Relaxed structures from a DFT study of interstitial F at the threading edge (a-type) dislocation in GaN (P63mc)

They can include metastable forms and reference structures, such as a clean host or a free molecule. Learned potentials proposed many of the starting structures, and made any amorphous part.

The defect in the dipole's cell (FGa340N340, charge +1), relaxed in r2SCAN:
681
Lattice="27.1054 0 -0.0001 1.511 27.6512 -0.0001 0 0 10.3674" pbc="T T T"
Ga 16.188 1.614 -0.001
Ga 19.52 1.555 0
Ga 22.86 1.604 -0.001
Ga 26.249 1.756 -0.001
Ga 7.866 4.754 -0.001
Ga 17.972 9.804 0
Ga 21.074 9.769 0.001
Ga 24.166 9.847 0.001
Ga 14.909 9.943 -0.001
Ga 19.518 12.537 0.003
Ga 22.581 12.559 0.003
Ga 16.494 12.691 0
Ga 25.59 12.762 -0.001
Ga 21.038 15.249 0.002
Ga 15.075 15.663 0
Ga 26.984 15.765 0
Ga 12.078 15.863 0.001
Ga 2.898 15.972 0
Ga 9.046 16.014 0
Ga 5.97 16.055 -0.001
Ga 16.724 18.419 0.004
Ga 25.336 18.48 0.004
Ga 13.695 18.606 0.003
Ga 1.276 18.684 0.003
Ga 10.621 18.748 0.002
Ga 4.38 18.796 0.001
Ga 7.507 18.816 0
Ga 18.838 21.108 0.018
Ga 23.22 21.13 0.017
Ga 9.115 21.544 -0.001
Ga 21.031 23.701 0.021
Ga 17.519 23.9 0.008
Ga 24.552 23.919 0.008
Ga 14.136 24.083 0.001
Ga 27.955 24.107 0.002
Ga 4.2 24.247 -0.001
Ga 10.804 24.231 -0.001
Ga 19.344 26.495 0.003
Ga 22.72 26.497 0.003
Ga 15.937 26.665 0.003
Ga 26.142 26.669 0.003
Ga 2.445 26.846 0
Ga 12.55 26.842 0
F 21.026 20.772 1.85
N 2.092 7.361 1.95
N 5.211 7.796 1.948
N 6.78 7.807 1.949
N 17.977 9.815 1.945
N 21.077 9.778 1.945
N 24.17 9.858 1.944
N 14.906 9.956 1.946
N 11.878 10.147 1.943
N 27.21 10.055 1.941
N 3.034 10.377 1.921
N 8.943 10.419 1.922
N 5.988 10.651 1.897
N 19.526 12.558 1.938
N 22.573 12.579 1.937
N 16.505 12.707 1.942
N 25.58 12.777 1.939
N 13.51 12.917 1.944
N 1.434 13.068 1.936
N 10.533 13.137 1.936
N 4.437 13.294 1.927
N 7.526 13.315 1.927
N 21.037 15.285 1.925
N 18.051 15.428 1.932
N 24.017 15.47 1.931
N 15.085 15.685 1.945
N 26.971 15.783 1.941
N 12.088 15.881 1.942
N 2.885 15.991 1.938
N 9.058 16.032 1.939
N 5.969 16.07 1.938
N 19.596 18.1 1.916
N 22.462 18.119 1.916
N 16.694 18.439 1.946
N 25.362 18.496 1.945
N 13.683 18.623 1.946
N 1.286 18.696 1.944
N 4.384 18.803 1.945
N 7.51 18.822 1.945
N 10.621 18.759 1.945
N 15.447 21.316 1.944
N 26.623 21.358 1.943
N 19.521 1.531 1.965
N 16.192 1.588 1.965
N 22.857 1.575 1.965
N 12.818 1.747 1.964
N 26.25 1.727 1.964
N 2.56 1.911 1.966
N 9.421 1.927 1.966
N 5.995 2.089 1.972
N 17.881 4.278 1.959
N 21.164 4.264 1.959
N 24.472 4.335 1.959
N 14.586 4.372 1.96
N 0.73 4.495 1.962
N 11.242 4.536 1.962
N 4.168 4.708 1.97
N 7.818 4.727 1.971
N 19.524 7.009 1.953
N 22.733 7.03 1.952
N 16.322 7.074 1.953
N 25.955 7.144 1.953
N 13.12 7.214 1.954
N 9.892 7.414 1.951
N 18.52 21.146 1.955
N 23.534 21.169 1.954
N 2.693 21.489 1.951
N 9.11 21.54 1.952
N 12.3 21.453 1.951
N 5.902 21.554 1.952
N 21.031 23.65 1.996
N 17.508 23.885 1.973
N 24.563 23.9 1.973
N 14.13 24.069 1.962
N 27.962 24.088 1.962
N 4.201 24.227 1.96
N 10.805 24.215 1.96
N 7.507 24.272 1.96
N 19.349 26.462 1.974
N 22.715 26.462 1.974
N 15.939 26.637 1.967
N 26.141 26.637 1.967
N 2.444 26.817 1.964
N 12.552 26.818 1.964
N 5.831 26.97 1.965
N 9.179 26.97 1.965
Ga 17.849 0.678 2.592
Ga 21.193 0.677 2.592
Ga 14.47 0.831 2.593
Ga 24.586 0.827 2.593
Ga 0.89 1.004 2.593
Ga 11.082 1.008 2.593
Ga 4.309 1.174 2.59
Ga 7.679 1.176 2.59
Ga 16.216 3.44 2.591
Ga 19.52 3.382 2.591
Ga 22.831 3.424 2.591
Ga 12.88 3.59 2.591
Ga 26.186 3.566 2.591
Ga 2.484 3.753 2.595
Ga 9.498 3.771 2.595
Ga 5.995 3.969 2.595
Ga 17.907 6.122 2.591
Ga 21.135 6.106 2.591
Ga 14.684 6.217 2.59
Ga 24.374 6.176 2.59
Ga 0.53 6.332 2.589
Ga 11.448 6.378 2.589
Ga 3.819 6.532 2.59
Ga 8.174 6.554 2.591
Ga 19.519 8.845 2.594
Ga 16.4 8.914 2.594
Ga 22.65 8.865 2.594
Ga 25.759 8.978 2.594
Ga 13.322 9.057 2.594
Ga 1.701 9.185 2.594
Ga 10.29 9.246 2.594
Ga 4.611 9.553 2.587
Ga 7.378 9.57 2.586
Ga 17.976 11.643 2.595
Ga 21.057 11.6 2.595
Ga 24.134 11.684 2.594
Ga 14.943 11.797 2.593
Ga 27.154 11.894 2.591
Ga 11.944 11.996 2.59
Ga 3.009 12.196 2.589
Ga 8.972 12.24 2.589
Ga 5.988 12.405 2.589
Ga 19.509 14.363 2.596
Ga 22.577 14.384 2.595
Ga 16.494 14.533 2.592
Ga 25.587 14.601 2.591
Ga 13.52 14.762 2.591
Ga 1.441 14.895 2.591
Ga 10.527 14.967 2.59
Ga 4.448 15.096 2.592
Ga 7.507 15.118 2.591
Ga 21.036 17.052 2.6
Ga 18.04 17.226 2.586
Ga 24.03 17.267 2.586
Ga 15.119 17.526 2.593
Ga 26.948 17.614 2.594
Ga 12.109 17.716 2.591
Ga 2.867 17.811 2.592
Ga 5.954 17.889 2.591
Ga 9.05 17.855 2.591
Ga 19.621 19.814 2.648
Ga 22.44 19.832 2.65
Ga 16.892 20.274 2.592
Ga 25.172 20.326 2.592
Ga 1.148 20.521 2.59
Ga 13.826 20.455 2.589
Ga 4.318 20.63 2.589
Ga 10.68 20.589 2.589
Ga 7.504 20.651 2.589
Ga 19.147 22.923 2.599
Ga 22.918 22.942 2.598
Ga 15.748 23.133 2.588
Ga 26.331 23.17 2.589
Ga 2.57 23.317 2.588
Ga 12.425 23.285 2.588
Ga 5.867 23.387 2.589
Ga 9.142 23.375 2.589
Ga 21.031 25.554 2.594
Ga 17.596 25.726 2.593
Ga 24.474 25.738 2.593
Ga 14.2 25.904 2.592
Ga 27.89 25.92 2.592
Ga 4.17 26.067 2.59
Ga 7.506 26.115 2.589
Ga 10.834 26.057 2.59
N 17.912 6.127 4.544
N 21.128 6.113 4.544
N 14.71 6.217 4.543
N 24.349 6.181 4.543
N 0.448 6.324 4.539
N 11.534 6.365 4.539
N 3.561 6.49 4.519
N 8.437 6.511 4.519
N 19.516 8.843 4.538
N 16.403 8.906 4.537
N 22.643 8.863 4.537
N 13.341 9.042 4.535
N 25.741 8.969 4.534
N 1.662 9.167 4.529
N 10.333 9.223 4.53
N 4.539 9.538 4.498
N 7.453 9.555 4.499
N 17.968 11.632 4.533
N 21.056 11.595 4.533
N 24.14 11.674 4.532
N 14.938 11.783 4.534
N 27.158 11.882 4.531
N 11.942 11.978 4.534
N 3.004 12.192 4.521
N 8.979 12.234 4.521
N 5.989 12.371 4.509
N 19.5 14.35 4.526
N 22.588 14.371 4.526
N 16.493 14.528 4.531
N 25.59 14.598 4.529
N 13.516 14.746 4.536
N 1.445 14.888 4.53
N 10.522 14.957 4.531
N 4.453 15.082 4.526
N 7.5 15.103 4.526
N 21.038 17.014 4.51
N 18.084 17.248 4.515
N 23.989 17.292 4.515
N 15.146 17.517 4.538
N 26.922 17.61 4.536
N 12.118 17.708 4.538
N 2.857 17.805 4.535
N 9.048 17.847 4.536
N 5.949 17.884 4.535
N 20.244 19.859 4.493
N 21.817 19.87 4.494
N 17.127 20.246 4.546
N 24.941 20.3 4.546
N 13.9 20.45 4.548
N 28.182 20.52 4.547
N 4.296 20.633 4.545
N 10.7 20.589 4.545
N 7.502 20.655 4.544
N 17.846 0.697 4.56
N 21.196 0.698 4.56
N 14.471 0.851 4.556
N 24.585 0.853 4.556
N 0.887 1.031 4.557
N 11.085 1.029 4.557
N 4.313 1.206 4.561
N 7.675 1.206 4.561
N 19.519 3.396 4.552
N 22.828 3.442 4.552
N 16.217 3.454 4.552
N 12.889 3.603 4.552
N 26.177 3.585 4.552
N 2.47 3.767 4.559
N 9.512 3.781 4.559
N 5.995 4.028 4.571
N 19.205 22.937 4.57
N 22.862 22.958 4.569
N 15.78 23.129 4.559
N 26.3 23.17 4.558
N 2.557 23.331 4.552
N 12.437 23.294 4.553
N 5.863 23.401 4.55
N 9.144 23.387 4.55
N 21.032 25.578 4.573
N 17.603 25.741 4.562
N 24.468 25.757 4.561
N 14.206 25.92 4.557
N 27.883 25.941 4.557
N 4.17 26.092 4.556
N 7.505 26.135 4.554
N 10.833 26.078 4.556
Ga 4.885 7.714 5.083
Ga 7.111 7.73 5.084
Ga 16.188 1.615 5.183
Ga 19.52 1.556 5.183
Ga 22.86 1.605 5.183
Ga 12.818 1.771 5.183
Ga 26.249 1.756 5.183
Ga 2.556 1.937 5.182
Ga 9.425 1.949 5.182
Ga 5.995 2.123 5.179
Ga 17.881 4.293 5.181
Ga 21.162 4.28 5.181
Ga 14.591 4.386 5.179
Ga 24.466 4.354 5.179
Ga 0.711 4.509 5.176
Ga 11.262 4.546 5.176
Ga 4.122 4.736 5.182
Ga 7.866 4.754 5.183
Ga 19.522 7.012 5.181
Ga 22.72 7.034 5.18
Ga 16.333 7.075 5.18
Ga 25.911 7.145 5.178
Ga 13.166 7.21 5.177
Ga 1.946 7.351 5.177
Ga 10.042 7.401 5.177
Ga 17.973 9.804 5.185
Ga 21.074 9.769 5.185
Ga 24.166 9.847 5.185
Ga 14.909 9.943 5.183
Ga 27.196 10.043 5.183
Ga 11.894 10.13 5.182
Ga 3.014 10.374 5.176
Ga 8.968 10.415 5.176
Ga 5.99 10.574 5.164
Ga 19.518 12.537 5.188
Ga 22.581 12.559 5.188
Ga 16.494 12.69 5.185
Ga 25.591 12.761 5.184
Ga 13.499 12.895 5.183
Ga 1.446 13.055 5.181
Ga 10.525 13.123 5.181
Ga 4.453 13.265 5.18
Ga 7.514 13.286 5.18
Ga 21.038 15.243 5.196
Ga 18.049 15.415 5.189
Ga 24.023 15.459 5.189
Ga 15.074 15.662 5.186
Ga 26.985 15.764 5.186
Ga 12.077 15.863 5.185
Ga 2.898 15.972 5.185
Ga 9.046 16.014 5.184
Ga 5.97 16.055 5.183
Ga 19.641 18.072 5.207
Ga 22.422 18.09 5.208
Ga 16.723 18.412 5.195
Ga 25.337 18.473 5.195
Ga 13.695 18.605 5.188
Ga 1.276 18.683 5.188
Ga 10.621 18.747 5.186
Ga 4.38 18.796 5.185
Ga 7.507 18.816 5.184
Ga 18.812 21.14 5.205
Ga 23.248 21.164 5.205
Ga 15.557 21.294 5.191
Ga 26.517 21.341 5.192
Ga 2.662 21.492 5.185
Ga 9.115 21.544 5.184
Ga 12.331 21.451 5.185
Ga 5.894 21.56 5.183
Ga 21.031 23.707 5.199
Ga 17.516 23.907 5.195
Ga 24.555 23.926 5.195
Ga 14.136 24.083 5.186
Ga 27.955 24.107 5.186
Ga 4.2 24.247 5.183
Ga 10.805 24.231 5.183
Ga 7.506 24.288 5.183
Ga 19.344 26.497 5.187
Ga 22.72 26.499 5.187
Ga 15.937 26.667 5.187
Ga 26.143 26.671 5.187
Ga 2.445 26.846 5.185
Ga 12.55 26.842 5.184
Ga 5.836 26.996 5.182
Ga 9.174 26.995 5.182
N 19.521 1.531 7.148
N 16.192 1.587 7.149
N 22.857 1.574 7.149
N 12.818 1.746 7.148
N 26.25 1.726 7.147
N 2.56 1.911 7.149
N 9.422 1.926 7.15
N 17.881 4.278 7.143
N 21.164 4.264 7.142
N 24.472 4.335 7.143
N 14.586 4.372 7.144
N 0.73 4.495 7.145
N 11.242 4.536 7.146
N 19.524 7.009 7.136
N 22.733 7.03 7.136
N 16.323 7.075 7.137
N 25.955 7.144 7.136
N 13.121 7.214 7.138
N 2.092 7.361 7.134
N 9.892 7.414 7.135
N 5.211 7.796 7.132
N 6.78 7.807 7.133
N 17.977 9.817 7.129
N 21.077 9.779 7.129
N 24.17 9.859 7.128
N 14.906 9.957 7.13
N 11.878 10.147 7.127
N 27.21 10.055 7.125
N 3.034 10.377 7.105
N 8.943 10.419 7.105
N 5.988 10.651 7.081
N 19.526 12.562 7.122
N 22.573 12.583 7.122
N 16.504 12.707 7.126
N 25.58 12.777 7.123
N 13.509 12.918 7.127
N 1.435 13.068 7.12
N 10.533 13.137 7.12
N 4.437 13.294 7.111
N 7.526 13.315 7.111
N 21.037 15.295 7.113
N 18.048 15.433 7.12
N 24.02 15.476 7.119
N 15.084 15.686 7.129
N 26.973 15.784 7.125
N 12.088 15.881 7.126
N 2.885 15.991 7.122
N 9.058 16.033 7.123
N 5.969 16.07 7.122
N 19.574 18.115 7.104
N 22.485 18.132 7.104
N 16.693 18.44 7.13
N 25.363 18.497 7.129
N 13.684 18.622 7.129
N 1.285 18.696 7.128
N 4.383 18.803 7.128
N 7.51 18.822 7.128
N 10.622 18.759 7.129
N 18.586 21.152 7.121
N 23.467 21.173 7.121
N 15.489 21.301 7.138
N 26.582 21.343 7.138
N 12.313 21.45 7.136
N 2.681 21.485 7.136
N 9.113 21.539 7.136
N 5.899 21.553 7.136
N 14.135 24.063 7.146
N 27.957 24.082 7.146
N 4.199 24.225 7.144
N 10.807 24.213 7.144
N 7.507 24.27 7.143
N 2.443 26.815 7.148
N 12.554 26.816 7.148
N 5.831 26.969 7.149
N 9.179 26.969 7.149
N 5.994 2.088 7.156
N 4.168 4.707 7.154
N 7.818 4.727 7.155
N 21.031 23.636 7.175
N 17.514 23.883 7.159
N 24.556 23.898 7.159
N 19.35 26.46 7.158
N 22.714 26.46 7.158
N 15.94 26.637 7.151
N 26.14 26.636 7.151
Ga 19.914 19.942 7.689
Ga 22.143 19.958 7.688
Ga 17.849 0.677 7.777
Ga 21.192 0.675 7.777
Ga 14.47 0.83 7.777
Ga 24.586 0.826 7.777
Ga 0.889 1.003 7.777
Ga 11.083 1.007 7.776
Ga 4.308 1.173 7.774
Ga 7.68 1.175 7.774
Ga 16.216 3.439 7.775
Ga 19.52 3.382 7.775
Ga 22.831 3.423 7.775
Ga 12.88 3.59 7.774
Ga 26.186 3.566 7.775
Ga 2.484 3.752 7.779
Ga 9.498 3.771 7.778
Ga 5.995 3.968 7.779
Ga 17.907 6.122 7.775
Ga 21.135 6.106 7.775
Ga 14.684 6.217 7.774
Ga 24.374 6.176 7.774
Ga 0.53 6.332 7.773
Ga 11.448 6.378 7.773
Ga 3.819 6.532 7.773
Ga 8.174 6.554 7.775
Ga 19.519 8.846 7.777
Ga 16.4 8.915 7.778
Ga 22.65 8.866 7.777
Ga 25.758 8.979 7.778
Ga 13.322 9.057 7.777
Ga 1.701 9.185 7.778
Ga 10.29 9.246 7.778
Ga 4.611 9.553 7.77
Ga 7.378 9.57 7.77
Ga 17.977 11.645 7.778
Ga 21.057 11.604 7.778
Ga 24.133 11.687 7.777
Ga 14.943 11.797 7.777
Ga 27.154 11.894 7.774
Ga 11.944 11.996 7.774
Ga 3.009 12.196 7.773
Ga 8.972 12.24 7.773
Ga 5.988 12.406 7.772
Ga 19.509 14.371 7.779
Ga 22.577 14.392 7.778
Ga 16.495 14.536 7.776
Ga 25.586 14.604 7.775
Ga 13.52 14.763 7.775
Ga 1.441 14.896 7.775
Ga 10.527 14.968 7.774
Ga 4.448 15.097 7.775
Ga 7.507 15.119 7.775
Ga 21.036 17.085 7.769
Ga 18.051 17.246 7.778
Ga 24.02 17.288 7.778
Ga 15.123 17.529 7.777
Ga 26.944 17.616 7.778
Ga 12.11 17.717 7.775
Ga 2.865 17.812 7.776
Ga 5.953 17.89 7.775
Ga 9.051 17.855 7.775
Ga 16.972 20.262 7.778
Ga 25.091 20.312 7.779
Ga 1.126 20.519 7.772
Ga 13.849 20.453 7.771
Ga 4.311 20.629 7.772
Ga 10.687 20.589 7.772
Ga 7.504 20.651 7.772
Ga 19.157 22.92 7.791
Ga 22.907 22.939 7.791
Ga 15.756 23.125 7.773
Ga 26.323 23.162 7.773
Ga 2.566 23.315 7.773
Ga 12.429 23.282 7.772
Ga 5.866 23.387 7.773
Ga 9.143 23.374 7.772
Ga 21.031 25.551 7.778
Ga 17.597 25.724 7.778
Ga 24.474 25.736 7.779
Ga 14.203 25.901 7.776
Ga 27.888 25.916 7.776
Ga 4.169 26.066 7.774
Ga 7.506 26.114 7.773
Ga 10.835 26.055 7.774
N 17.846 0.696 9.744
N 21.195 0.697 9.744
N 14.471 0.851 9.74
N 24.584 0.852 9.74
N 0.887 1.031 9.74
N 11.085 1.03 9.741
N 4.313 1.206 9.744
N 7.675 1.206 9.744
N 19.519 3.396 9.736
N 22.828 3.442 9.736
N 16.217 3.454 9.736
N 12.889 3.603 9.736
N 26.177 3.585 9.735
N 2.47 3.767 9.742
N 9.512 3.781 9.743
N 17.912 6.127 9.728
N 21.128 6.113 9.728
N 14.71 6.217 9.727
N 24.349 6.181 9.726
N 0.448 6.323 9.722
N 11.534 6.365 9.723
N 3.561 6.49 9.702
N 8.437 6.511 9.703
N 19.516 8.842 9.722
N 16.403 8.906 9.721
N 22.643 8.862 9.721
N 13.341 9.042 9.719
N 25.742 8.969 9.718
N 1.662 9.167 9.713
N 10.333 9.223 9.714
N 4.539 9.538 9.682
N 7.453 9.555 9.682
N 17.968 11.631 9.717
N 21.056 11.594 9.717
N 24.14 11.673 9.715
N 14.938 11.783 9.718
N 27.158 11.881 9.715
N 11.942 11.978 9.718
N 3.004 12.192 9.704
N 8.979 12.234 9.705
N 5.989 12.371 9.692
N 19.5 14.348 9.71
N 22.588 14.37 9.709
N 16.493 14.528 9.715
N 25.59 14.598 9.713
N 13.516 14.746 9.719
N 1.445 14.888 9.714
N 10.522 14.957 9.715
N 4.453 15.082 9.71
N 7.5 15.103 9.71
N 21.038 17.013 9.689
N 18.084 17.248 9.71
N 23.99 17.292 9.71
N 15.146 17.518 9.723
N 26.923 17.61 9.721
N 12.118 17.708 9.722
N 2.858 17.805 9.719
N 9.048 17.847 9.72
N 5.949 17.884 9.719
N 20.241 19.858 9.724
N 21.819 19.869 9.723
N 17.125 20.251 9.735
N 24.942 20.305 9.734
N 13.897 20.45 9.73
N 28.184 20.52 9.729
N 4.296 20.634 9.727
N 10.7 20.589 9.728
N 7.502 20.655 9.727
N 15.779 23.131 9.742
N 26.301 23.173 9.741
N 2.557 23.331 9.736
N 12.437 23.294 9.737
N 5.863 23.401 9.734
N 9.144 23.387 9.734
N 17.603 25.739 9.746
N 24.467 25.755 9.746
N 14.206 25.921 9.74
N 27.883 25.941 9.74
N 4.17 26.092 9.739
N 7.505 26.135 9.738
N 10.833 26.079 9.74
N 5.995 4.028 9.755
N 19.203 22.929 9.766
N 22.863 22.949 9.765
N 21.031 25.573 9.755
Ga 4.885 7.714 10.267
Ga 7.111 7.73 10.268
Ga 5.99 10.574 10.348
Ga 19.647 18.101 10.35
Ga 12.818 1.771 10.366
Ga 2.556 1.937 10.366
Ga 9.425 1.949 10.366
Ga 5.995 2.123 10.363
Ga 17.881 4.293 10.364
Ga 21.162 4.28 10.365
Ga 14.591 4.386 10.362
Ga 24.466 4.353 10.363
Ga 0.711 4.509 10.36
Ga 11.262 4.546 10.359
Ga 4.122 4.736 10.366
Ga 19.522 7.012 10.365
Ga 22.72 7.034 10.364
Ga 16.333 7.074 10.364
Ga 25.911 7.144 10.361
Ga 13.166 7.21 10.361
Ga 1.946 7.351 10.361
Ga 10.042 7.401 10.361
Ga 27.196 10.043 10.366
Ga 11.894 10.13 10.366
Ga 3.013 10.374 10.36
Ga 8.968 10.415 10.36
Ga 13.499 12.895 10.366
Ga 1.446 13.055 10.365
Ga 10.526 13.123 10.365
Ga 4.453 13.265 10.364
Ga 7.514 13.286 10.364
Ga 18.05 15.417 10.365
Ga 24.021 15.46 10.365
Ga 22.416 18.119 10.351
Ga 15.558 21.293 10.36
Ga 26.516 21.34 10.36
Ga 2.663 21.492 10.366
Ga 12.33 21.451 10.366
Ga 5.894 21.56 10.366
Ga 7.506 24.288 10.366
Ga 5.836 26.997 10.366
Ga 9.174 26.995 10.366
